Relaxed crystal structures

HfPt2Zn (Pmmn), relaxed in r2SCAN:
{"group": "Pmmn", "origin": 2, "cell": {"a": 4.668, "b": 5.672, "c": 4.822}, "sites": [["Hf", "2a", 0.25, 0.25, 0.1706], ["Pt", "4e", 0.25, 0.5004, 0.6859], ["Zn", "2b", 0.25, 0.75, 0.2013]]}

HfPt2Cu (Pmmn), relaxed in r2SCAN:
{"group": "Pmmn", "origin": 2, "cell": {"a": 4.577, "b": 5.578, "c": 4.854}, "sites": [["Hf", "2a", 0.25, 0.25, 0.1625], ["Pt", "4e", 0.25, 0.0006, 0.6795], ["Cu", "2b", 0.25, 0.75, 0.1888]]}

HfPt2Ag (Pmmn), relaxed in r2SCAN:
{"group": "Pmmn", "origin": 2, "cell": {"a": 4.724, "b": 5.739, "c": 4.915}, "sites": [["Hf", "2a", 0.25, 0.25, 0.1784], ["Pt", "4e", 0.25, -0.0001, 0.6833], ["Ag", "2b", 0.25, 0.75, 0.1861]]}

PtCuZn2 (Pmmn), relaxed in r2SCAN:
{"group": "Pmmn", "origin": 2, "cell": {"a": 4.358, "b": 5.419, "c": 4.548}, "sites": [["Pt", "2a", 0.25, 0.25, 0.1899], ["Cu", "2b", 0.25, 0.75, 0.1774], ["Zn", "4e", 0.25, 0.0015, 0.6877]]}

TaPdPt2 (Pmmn), relaxed in r2SCAN:
{"group": "Pmmn", "origin": 2, "cell": {"a": 4.572, "b": 5.551, "c": 4.865}, "sites": [["Ta", "2a", 0.25, 0.25, 0.163], ["Pd", "2b", 0.25, 0.75, 0.1651], ["Pt", "4e", 0.25, 0.0003, 0.6719]]}

NbPt2Cu (Pmmn), relaxed in r2SCAN:
{"group": "Pmmn", "origin": 2, "cell": {"a": 4.558, "b": 5.495, "c": 4.748}, "sites": [["Nb", "2a", 0.25, 0.25, 0.1594], ["Pt", "4e", 0.25, 0.5014, 0.6809], ["Cu", "2b", 0.25, 0.75, 0.1788]]}

TiPt2Cu (Pmmn), relaxed in r2SCAN:
{"group": "Pmmn", "origin": 2, "cell": {"a": 4.449, "b": 5.486, "c": 4.679}, "sites": [["Ti", "2a", 0.25, 0.25, 0.1653], ["Pt", "4e", 0.25, 0.4993, 0.6853], ["Cu", "2b", 0.25, 0.75, 0.1813]]}
